Relaxed structures: F-43m BAs(110) on Amm2 BaTiO3(010)

3 cells of BAs(110) on 2 of BaTiO3(010), with [1-1-2] along [001]; the film is strained by −2.9% and −4.1% in the plane and +1.2% along its normal. The learned potential PET-MAD placed the film on the substrate, for up to three pairs of terminations. DFT then relaxed up to 6 Å on each side of the interface, with the rest of the substrate held and the rest of the film rigid, and the same atoms of each slab alone.

The strained slab of F-43m BAs(110) alone (42 As and 42 B atoms), relaxed in r2SCAN+rVV10:
84
Lattice="0 5.6833 0 -7.9432 0 0 0 0 35.84" pbc="T T F"
As -1.244 1.346 6.564
As -3.891 3.241 6.564
As -6.539 5.135 6.564
B -7.282 1.22 7.141
B -1.986 3.114 7.141
B -4.634 5.009 7.141
As -3.798 0.506 8.511
B -1.791 0.52 8.485
As -6.446 2.4 8.511
B -4.439 2.414 8.485
B -7.086 4.309 8.485
As -1.15 4.294 8.511
As -1.151 1.449 10.208
B -7.088 1.467 10.239
As -3.798 3.344 10.208
B -1.793 3.361 10.239
As -6.446 5.238 10.208
B -4.441 5.255 10.239
As -3.794 0.507 11.931
B -1.789 0.525 11.931
As -6.442 2.401 11.931
B -4.436 2.42 11.931
B -7.084 4.314 11.931
As -1.147 4.296 11.931
B -7.084 1.473 13.643
As -1.147 1.454 13.642
As -3.794 3.349 13.642
B -1.789 3.367 13.643
As -6.442 5.243 13.642
B -4.436 5.261 13.643
As -3.794 0.507 15.353
B -1.789 0.525 15.354
As -6.442 2.401 15.353
B -4.436 2.42 15.354
B -7.084 4.314 15.354
As -1.147 4.296 15.353
B -7.084 1.473 17.064
As -1.147 1.454 17.064
As -3.794 3.349 17.064
B -1.789 3.367 17.064
As -6.442 5.243 17.064
B -4.436 5.261 17.064
As -3.794 0.507 18.775
B -1.789 0.525 18.776
As -6.442 2.401 18.775
B -4.436 2.42 18.776
B -7.084 4.314 18.776
As -1.147 4.296 18.775
B -7.084 1.473 20.487
As -1.147 1.454 20.486
As -3.794 3.349 20.486
B -1.789 3.367 20.487
As -6.442 5.243 20.486
B -4.436 5.261 20.487
As -3.794 0.507 22.197
B -1.789 0.525 22.198
As -6.442 2.401 22.197
B -4.436 2.42 22.198
B -7.084 4.314 22.198
As -1.147 4.296 22.197
B -7.084 1.473 23.909
As -1.147 1.454 23.908
As -3.794 3.349 23.908
B -1.789 3.367 23.909
As -6.442 5.243 23.908
B -4.436 5.261 23.909
As -3.797 0.504 25.625
B -1.789 0.524 25.597
As -6.444 2.398 25.625
B -4.436 2.418 25.597
B -7.084 4.312 25.597
As -1.149 4.293 25.625
As -1.149 1.455 27.322
As -3.796 3.35 27.322
As -6.444 5.244 27.322
B -7.086 1.468 27.359
B -1.79 3.362 27.359
B -4.438 5.257 27.359
B -1.976 0.285 28.688
B -4.623 2.18 28.688
B -7.271 4.074 28.688
As -3.88 0.414 29.262
As -6.528 2.308 29.262
As -1.232 4.202 29.262
